Relaxed structures from a DFT study of H at the coincidence interface of Ru(0001) with Ti-terminated TiN(111)

They can include metastable forms and reference structures, such as a clean host or a free molecule. Learned potentials proposed many of the starting structures, and made any amorphous part.

A slab (HN39Ru96Ti52, net moment 7.2 μB), relaxed in r2SCAN with the first 42 atoms held:
188
Lattice="10.8172 0 0 -5.4086 9.368 0 0 0 33.02" pbc="T T F"
N 9.146 0.509 12.517
N 1.241 1.209 12.483
N 4.123 1.935 12.506
N 7.038 2.648 12.53
N -0.829 3.342 12.506
N 2.091 4.081 12.517
N 4.997 4.837 12.53
N -2.904 5.509 12.53
N 5.836 7.718 12.506
N -2.106 8.404 12.517
N 0.021 6.216 12.559
N 2.923 7.017 12.559
N 0.777 9.129 12.559
Ti 0.005 0.037 13.664
Ti 2.873 0.724 13.664
Ti 5.772 1.468 13.702
Ti 8.705 2.208 13.712
Ti 0.844 2.865 13.664
Ti 3.782 3.613 13.712
Ti 6.649 4.331 13.696
Ti -1.25 5.003 13.702
Ti 1.758 5.74 13.688
Ti 4.608 6.523 13.702
Ti -3.357 7.173 13.712
Ti -0.503 7.863 13.688
Ti 2.466 8.76 13.688
Ru 1.241 1.209 15.93
Ru 3.972 1.2 15.915
Ru 6.758 1.179 15.923
Ru 9.415 1.167 15.922
Ru 2.525 3.518 15.922
Ru 5.323 3.512 15.897
Ru -0.117 3.578 15.915
Ru 8.022 3.593 15.897
Ru 3.865 5.813 15.923
Ru 6.602 5.89 15.897
Ru -1.492 6.002 15.923
Ru 5.276 8.216 15.915
Ru -2.811 8.309 15.922
Ru 1.175 5.907 16.024
Ru 2.613 8.171 16.024
Ru -0.067 8.285 16.024
H 7.481 0.965 5.355
Ti 10.809 0.003 6.504
Ti 2.925 0.734 6.502
Ti 5.861 1.435 6.493
Ti 8.695 2.139 6.493
Ti 0.808 2.886 6.502
Ti 3.749 3.602 6.501
Ti 6.651 4.33 6.5
Ti -1.261 5.036 6.503
Ti 1.658 5.789 6.506
Ti 4.555 6.505 6.502
Ti -3.335 7.213 6.5
Ti -0.422 7.936 6.508
Ti 2.477 8.696 6.497
N 4.575 0.249 7.619
N -0.43 1.688 7.612
N 2.489 2.413 7.61
N 5.403 3.128 7.614
N 8.312 3.843 7.615
N 0.411 4.572 7.615
N 3.321 5.294 7.615
N 6.232 6.012 7.612
N -1.666 6.728 7.616
N 1.243 7.458 7.621
N 4.147 8.179 7.619
N -3.749 8.897 7.612
N 7.478 0.967 7.697
Ti 9.155 0.489 8.836
Ti 1.243 1.208 8.817
Ti 4.155 1.928 8.829
Ti 7.058 2.662 8.837
Ti -0.839 3.37 8.828
Ti 2.078 4.093 8.823
Ti 4.986 4.818 8.825
Ti -2.918 5.531 8.826
Ti -0.005 6.25 8.833
Ti 2.903 6.979 8.835
Ti 5.817 7.695 8.827
Ti -2.089 8.409 8.826
Ti 0.814 9.123 8.846
N 10.812 0.006 10.069
N 2.908 0.728 10.066
N 5.811 1.45 10.083
N 8.722 2.167 10.077
N 0.824 2.891 10.066
N 3.738 3.619 10.072
N 6.648 4.335 10.079
N -1.254 5.046 10.079
N 1.659 5.777 10.087
N 4.572 6.498 10.079
N -3.33 7.209 10.072
N -0.423 7.927 10.09
N 2.484 8.655 10.092
Ti 4.562 0.243 11.336
Ti 7.467 0.97 11.334
Ti -0.428 1.682 11.324
Ti 2.483 2.419 11.321
Ti 5.385 3.138 11.326
Ti 8.316 3.835 11.326
Ti 0.417 4.57 11.333
Ti 3.329 5.303 11.331
Ti 6.246 6.02 11.323
Ti -1.665 6.721 11.331
Ti 4.15 8.181 11.336
Ti -3.743 8.896 11.321
Ti 1.241 7.453 11.363
Ru -0.113 2.003 18.044
Ru 2.601 1.983 18.045
Ru 6.647 4.332 18.031
Ru -4.181 9.01 18.045
Ru 5.324 1.984 18.056
Ru 8.02 2.008 18.056
Ru 1.228 4.332 18.074
Ru 3.948 4.305 18.056
Ru -1.475 4.361 18.056
Ru 2.587 6.647 18.111
Ru -2.844 6.682 18.056
Ru -0.136 6.691 18.111
Ru 5.274 6.652 18.056
Ru -1.461 9.025 18.073
Ru 1.264 9.026 18.11
Ru 3.949 9.007 18.073
Ru 1.239 1.209 20.157
Ru 3.947 1.216 20.169
Ru 6.659 1.222 20.175
Ru 9.357 1.214 20.168
Ru 2.592 3.543 20.168
Ru 5.301 3.547 20.166
Ru -0.122 3.551 20.169
Ru 7.999 3.558 20.166
Ru -1.484 5.896 20.176
Ru 1.231 5.887 20.196
Ru 3.949 5.875 20.175
Ru 6.641 5.889 20.166
Ru -2.825 8.238 20.168
Ru -0.115 8.245 20.196
Ru 2.6 8.231 20.196
Ru 5.299 8.228 20.169
Ru -0.113 1.991 22.329
Ru 2.588 1.988 22.329
Ru 5.294 1.99 22.333
Ru 8.002 1.992 22.333
Ru -1.468 4.334 22.333
Ru 1.236 4.329 22.33
Ru 3.94 4.328 22.333
Ru 6.645 4.333 22.321
Ru -2.824 6.678 22.333
Ru -0.118 6.674 22.333
Ru 2.59 6.672 22.333
Ru 5.292 6.674 22.333
Ru -4.174 9.019 22.329
Ru -1.471 9.019 22.33
Ru 1.238 9.019 22.333
Ru 3.945 9.018 22.33
Ru 1.236 1.21 24.47
Ru 3.94 1.21 24.47
Ru 6.645 1.211 24.467
Ru 9.35 1.209 24.469
Ru -0.117 3.55 24.47
Ru 2.588 3.551 24.469
Ru 5.294 3.553 24.468
Ru 7.996 3.552 24.468
Ru -1.47 5.893 24.467
Ru 1.236 5.892 24.472
Ru 3.942 5.893 24.467
Ru 6.645 5.892 24.467
Ru -2.82 8.237 24.469
Ru -0.117 8.236 24.472
Ru 2.589 8.236 24.472
Ru 5.294 8.236 24.47
Ru -0.117 1.99 26.514
Ru 2.59 1.992 26.514
Ru 5.295 1.994 26.515
Ru 7.998 1.992 26.515
Ru -1.47 4.332 26.515
Ru 1.236 4.333 26.513
Ru 3.942 4.332 26.515
Ru 6.646 4.333 26.514
Ru -2.82 6.674 26.515
Ru -0.116 6.676 26.513
Ru 2.588 6.673 26.513
Ru 5.296 6.673 26.515
Ru -4.17 9.015 26.514
Ru -1.467 9.018 26.513
Ru 1.24 9.017 26.513
Ru 3.942 9.016 26.513

A slab (HN39Ru96Ti52, net moment 8.2 μB), relaxed in r2SCAN with the first 42 atoms held:
188
Lattice="10.8172 0 0 -5.4086 9.368 0 0 0 33.02" pbc="T T F"
N 9.146 0.509 12.517
N 1.241 1.209 12.483
N 4.123 1.935 12.506
N 7.038 2.648 12.53
N -0.829 3.342 12.506
N 2.091 4.081 12.517
N 4.997 4.837 12.53
N -2.904 5.509 12.53
N 5.836 7.718 12.506
N -2.106 8.404 12.517
N 0.021 6.216 12.559
N 2.923 7.017 12.559
N 0.777 9.129 12.559
Ti 0.005 0.037 13.664
Ti 2.873 0.724 13.664
Ti 5.772 1.468 13.702
Ti 8.705 2.208 13.712
Ti 0.844 2.865 13.664
Ti 3.782 3.613 13.712
Ti 6.649 4.331 13.696
Ti -1.25 5.003 13.702
Ti 1.758 5.74 13.688
Ti 4.608 6.523 13.702
Ti -3.357 7.173 13.712
Ti -0.503 7.863 13.688
Ti 2.466 8.76 13.688
Ru 1.241 1.209 15.93
Ru 3.972 1.2 15.915
Ru 6.758 1.179 15.923
Ru 9.415 1.167 15.922
Ru 2.525 3.518 15.922
Ru 5.323 3.512 15.897
Ru -0.117 3.578 15.915
Ru 8.022 3.593 15.897
Ru 3.865 5.813 15.923
Ru 6.602 5.89 15.897
Ru -1.492 6.002 15.923
Ru 5.276 8.216 15.915
Ru -2.811 8.309 15.922
Ru 1.175 5.907 16.024
Ru 2.613 8.171 16.024
Ru -0.067 8.285 16.024
Ti 10.809 0.005 6.503
Ti 2.908 0.729 6.503
Ti 5.818 1.448 6.503
Ti 8.728 2.169 6.502
Ti 0.822 2.892 6.503
Ti 3.737 3.612 6.502
Ti 6.649 4.332 6.5
Ti -1.256 5.053 6.503
Ti 1.656 5.774 6.507
Ti 4.568 6.492 6.503
Ti -3.335 7.213 6.502
Ti -0.422 7.934 6.507
Ti 2.487 8.653 6.507
N 4.569 0.247 7.622
N 7.478 0.968 7.622
N -0.425 1.689 7.617
N 2.49 2.412 7.617
N 5.4 3.132 7.618
N 8.313 3.849 7.619
N 0.41 4.572 7.622
N 3.322 5.296 7.622
N 6.236 6.013 7.619
N -1.669 6.731 7.622
N 1.241 7.454 7.626
N 4.152 8.175 7.622
N -3.75 8.894 7.617
Ti 9.142 0.491 8.828
Ti 1.241 1.209 8.821
Ti 4.154 1.928 8.83
Ti 7.062 2.649 8.828
Ti -0.838 3.372 8.83
Ti 2.078 4.093 8.828
Ti 4.987 4.816 8.828
Ti -2.917 5.53 8.829
Ti -0.003 6.252 8.837
Ti 2.905 6.977 8.837
Ti 5.816 7.695 8.83
Ti -2.088 8.41 8.828
Ti 0.822 9.133 8.837
N 10.809 0.006 10.069
N 2.907 0.728 10.069
N 5.812 1.45 10.081
N 8.722 2.166 10.075
N 0.824 2.892 10.069
N 3.738 3.619 10.075
N 6.649 4.331 10.078
N -1.254 5.047 10.081
N 1.66 5.777 10.089
N 4.573 6.498 10.081
N -3.329 7.209 10.075
N -0.421 7.93 10.089
N 2.484 8.656 10.089
Ti 4.563 0.242 11.334
Ti 7.467 0.97 11.333
Ti -0.428 1.68 11.323
Ti 2.484 2.419 11.323
Ti 5.387 3.138 11.325
Ti 8.314 3.835 11.325
Ti 0.417 4.57 11.335
Ti 3.329 5.304 11.333
Ti 6.246 6.022 11.325
Ti -1.666 6.72 11.333
Ti 4.151 8.183 11.334
Ti -3.742 8.895 11.323
Ti 1.241 7.454 11.361
Ru -0.112 2.003 18.045
Ru 2.602 1.983 18.045
Ru 6.648 4.332 18.03
Ru -4.181 9.011 18.045
Ru 5.324 1.984 18.055
Ru 8.02 2.008 18.055
Ru 1.228 4.332 18.073
Ru 3.949 4.305 18.056
Ru -1.474 4.36 18.056
Ru 2.587 6.648 18.111
Ru -2.844 6.683 18.056
Ru -0.134 6.691 18.112
Ru 5.275 6.653 18.056
Ru -1.46 9.026 18.073
Ru 1.264 9.025 18.111
Ru 3.949 9.007 18.073
Ru 1.239 1.209 20.156
Ru 3.948 1.215 20.169
Ru 6.66 1.221 20.175
Ru 9.358 1.213 20.167
Ru 2.592 3.544 20.167
Ru 5.302 3.547 20.166
Ru -0.121 3.552 20.169
Ru 8 3.558 20.166
Ru -1.482 5.897 20.175
Ru 1.232 5.89 20.199
Ru 3.948 5.876 20.174
Ru 6.641 5.889 20.165
Ru -2.823 8.239 20.167
Ru -0.112 8.243 20.199
Ru 2.599 8.23 20.198
Ru 5.299 8.228 20.168
Ru -0.113 1.992 22.327
Ru 2.589 1.989 22.327
Ru 5.294 1.991 22.329
Ru 8.004 1.992 22.329
Ru -1.466 4.333 22.329
Ru 1.237 4.329 22.334
Ru 3.94 4.328 22.329
Ru 6.646 4.333 22.321
Ru -2.823 6.679 22.329
Ru -0.118 6.674 22.34
Ru 2.591 6.673 22.34
Ru 5.293 6.675 22.329
Ru -4.173 9.018 22.327
Ru -1.47 9.019 22.334
Ru 1.238 9.02 22.34
Ru 3.945 9.018 22.334
Ru 1.237 1.21 24.466
Ru 3.942 1.212 24.467
Ru 6.645 1.218 24.461
Ru 9.35 1.21 24.467
Ru -0.117 3.551 24.467
Ru 2.59 3.552 24.467
Ru 5.293 3.552 24.47
Ru 7.998 3.551 24.47
Ru -1.475 5.89 24.46
Ru 1.237 5.892 24.479
Ru 3.949 5.889 24.46
Ru 6.646 5.894 24.469
Ru -2.82 8.236 24.467
Ru -0.116 8.237 24.479
Ru 2.591 8.236 24.479
Ru 5.295 8.234 24.467
Ru -0.115 1.991 26.51
Ru 2.59 1.992 26.509
Ru 5.292 1.994 26.514
Ru 8.002 1.992 26.515
Ru -1.467 4.329 26.514
Ru 1.238 4.318 26.511
Ru 3.941 4.33 26.514
Ru 6.647 4.333 26.513
Ru -2.821 6.677 26.515
Ru -0.125 6.672 26.532
Ru 2.597 6.668 26.531
Ru 5.298 6.676 26.514
Ru -4.171 9.016 26.51
Ru -1.478 9.025 26.512
Ru 1.239 9.027 26.531
Ru 3.956 9.024 26.511
H 1.239 7.455 27.6

A slab (HN39Ru96Ti52, net moment 8.2 μB), relaxed in r2SCAN with the first 42 atoms held:
188
Lattice="10.8172 0 0 -5.4086 9.368 0 0 0 33.02" pbc="T T F"
N 9.146 0.509 12.517
N 1.241 1.209 12.483
N 4.123 1.935 12.506
N 7.038 2.648 12.53
N -0.829 3.342 12.506
N 2.091 4.081 12.517
N 4.997 4.837 12.53
N -2.904 5.509 12.53
N 5.836 7.718 12.506
N -2.106 8.404 12.517
N 0.021 6.216 12.559
N 2.923 7.017 12.559
N 0.777 9.129 12.559
Ti 0.005 0.037 13.664
Ti 2.873 0.724 13.664
Ti 5.772 1.468 13.702
Ti 8.705 2.208 13.712
Ti 0.844 2.865 13.664
Ti 3.782 3.613 13.712
Ti 6.649 4.331 13.696
Ti -1.25 5.003 13.702
Ti 1.758 5.74 13.688
Ti 4.608 6.523 13.702
Ti -3.357 7.173 13.712
Ti -0.503 7.863 13.688
Ti 2.466 8.76 13.688
Ru 1.241 1.209 15.93
Ru 3.972 1.2 15.915
Ru 6.758 1.179 15.923
Ru 9.415 1.167 15.922
Ru 2.525 3.518 15.922
Ru 5.323 3.512 15.897
Ru -0.117 3.578 15.915
Ru 8.022 3.593 15.897
Ru 3.865 5.813 15.923
Ru 6.602 5.89 15.897
Ru -1.492 6.002 15.923
Ru 5.276 8.216 15.915
Ru -2.811 8.309 15.922
Ru 1.175 5.907 16.024
Ru 2.613 8.171 16.024
Ru -0.067 8.285 16.024
Ti 10.81 0.005 6.503
Ti 2.908 0.73 6.503
Ti 5.819 1.448 6.503
Ti 8.728 2.169 6.502
Ti 0.823 2.893 6.503
Ti 3.737 3.613 6.502
Ti 6.649 4.332 6.5
Ti -1.256 5.054 6.503
Ti 1.656 5.774 6.507
Ti 4.568 6.493 6.503
Ti -3.334 7.213 6.502
Ti -0.421 7.935 6.507
Ti 2.488 8.654 6.507
N 4.57 0.247 7.622
N 7.479 0.968 7.622
N -0.425 1.689 7.617
N 2.49 2.412 7.617
N 5.4 3.132 7.618
N 8.313 3.849 7.618
N 0.41 4.572 7.622
N 3.322 5.296 7.622
N 6.236 6.013 7.618
N -1.668 6.731 7.622
N 1.241 7.454 7.625
N 4.153 8.175 7.622
N -3.75 8.894 7.617
Ti 9.143 0.492 8.828
Ti 1.242 1.209 8.821
Ti 4.154 1.928 8.83
Ti 7.062 2.65 8.828
Ti -0.838 3.372 8.83
Ti 2.078 4.093 8.828
Ti 4.987 4.816 8.828
Ti -2.917 5.53 8.828
Ti -0.003 6.252 8.837
Ti 2.905 6.978 8.837
Ti 5.816 7.695 8.83
Ti -2.088 8.41 8.828
Ti 0.823 9.133 8.837
N 10.809 0.006 10.069
N 2.907 0.728 10.069
N 5.812 1.45 10.081
N 8.722 2.167 10.074
N 0.824 2.892 10.069
N 3.738 3.619 10.075
N 6.649 4.332 10.078
N -1.253 5.047 10.081
N 1.66 5.777 10.089
N 4.573 6.498 10.081
N -3.329 7.209 10.075
N -0.421 7.93 10.089
N 2.484 8.656 10.089
Ti 4.563 0.242 11.334
Ti 7.467 0.97 11.333
Ti -0.428 1.68 11.323
Ti 2.484 2.419 11.323
Ti 5.387 3.138 11.325
Ti 8.314 3.835 11.325
Ti 0.417 4.57 11.335
Ti 3.329 5.304 11.333
Ti 6.247 6.022 11.325
Ti -1.666 6.72 11.333
Ti 4.151 8.183 11.334
Ti -3.742 8.895 11.323
Ti 1.241 7.454 11.361
Ru -0.113 2.002 18.044
Ru 2.602 1.983 18.045
Ru 6.647 4.332 18.03
Ru -4.181 9.01 18.043
Ru 5.325 1.983 18.056
Ru 8.02 2.008 18.056
Ru 1.228 4.332 18.074
Ru 3.949 4.305 18.055
Ru -1.475 4.361 18.054
Ru 2.587 6.647 18.111
Ru -2.844 6.682 18.056
Ru -0.135 6.691 18.111
Ru 5.275 6.652 18.056
Ru -1.461 9.025 18.074
Ru 1.264 9.026 18.11
Ru 3.949 9.007 18.073
Ru 1.239 1.208 20.156
Ru 3.948 1.216 20.168
Ru 6.66 1.222 20.175
Ru 9.358 1.214 20.167
Ru 2.592 3.543 20.167
Ru 5.303 3.548 20.167
Ru -0.122 3.551 20.168
Ru 7.998 3.559 20.166
Ru -1.485 5.897 20.176
Ru 1.231 5.887 20.195
Ru 3.95 5.876 20.176
Ru 6.641 5.889 20.17
Ru -2.824 8.236 20.168
Ru -0.115 8.244 20.196
Ru 2.601 8.231 20.195
Ru 5.299 8.226 20.17
Ru -0.112 1.992 22.326
Ru 2.587 1.988 22.326
Ru 5.294 1.991 22.333
Ru 8.002 1.994 22.332
Ru -1.467 4.333 22.332
Ru 1.237 4.328 22.328
Ru 3.94 4.328 22.332
Ru 6.646 4.332 22.328
Ru -2.823 6.678 22.339
Ru -0.119 6.674 22.332
Ru 2.591 6.672 22.333
Ru 5.291 6.675 22.339
Ru -4.173 9.019 22.327
Ru -1.471 9.019 22.33
Ru 1.238 9.019 22.331
Ru 3.946 9.018 22.33
Ru 1.237 1.21 24.472
Ru 3.94 1.211 24.467
Ru 6.645 1.211 24.464
Ru 9.351 1.209 24.466
Ru 7.998 3.55 24.464
Ru -0.116 3.55 24.471
Ru 2.587 3.55 24.471
Ru 5.293 3.551 24.464
Ru -1.466 5.892 24.464
Ru 1.236 5.892 24.469
Ru 3.94 5.893 24.464
Ru 6.645 5.892 24.469
Ru -2.819 8.239 24.466
Ru -0.116 8.237 24.469
Ru 2.589 8.236 24.468
Ru 5.293 8.238 24.467
Ru -0.117 1.99 26.514
Ru 2.591 1.992 26.514
Ru 5.299 1.999 26.511
Ru 7.993 1.996 26.511
Ru -1.459 4.326 26.512
Ru 1.237 4.333 26.513
Ru 3.931 4.327 26.512
Ru 6.646 4.31 26.54
Ru -2.8 6.685 26.54
Ru -0.123 6.678 26.509
Ru 2.594 6.674 26.509
Ru 5.275 6.685 26.54
Ru -4.171 9.028 26.512
Ru -1.468 9.011 26.509
Ru 1.239 9.017 26.507
Ru 3.944 9.009 26.509
H 6.644 5.892 27.581
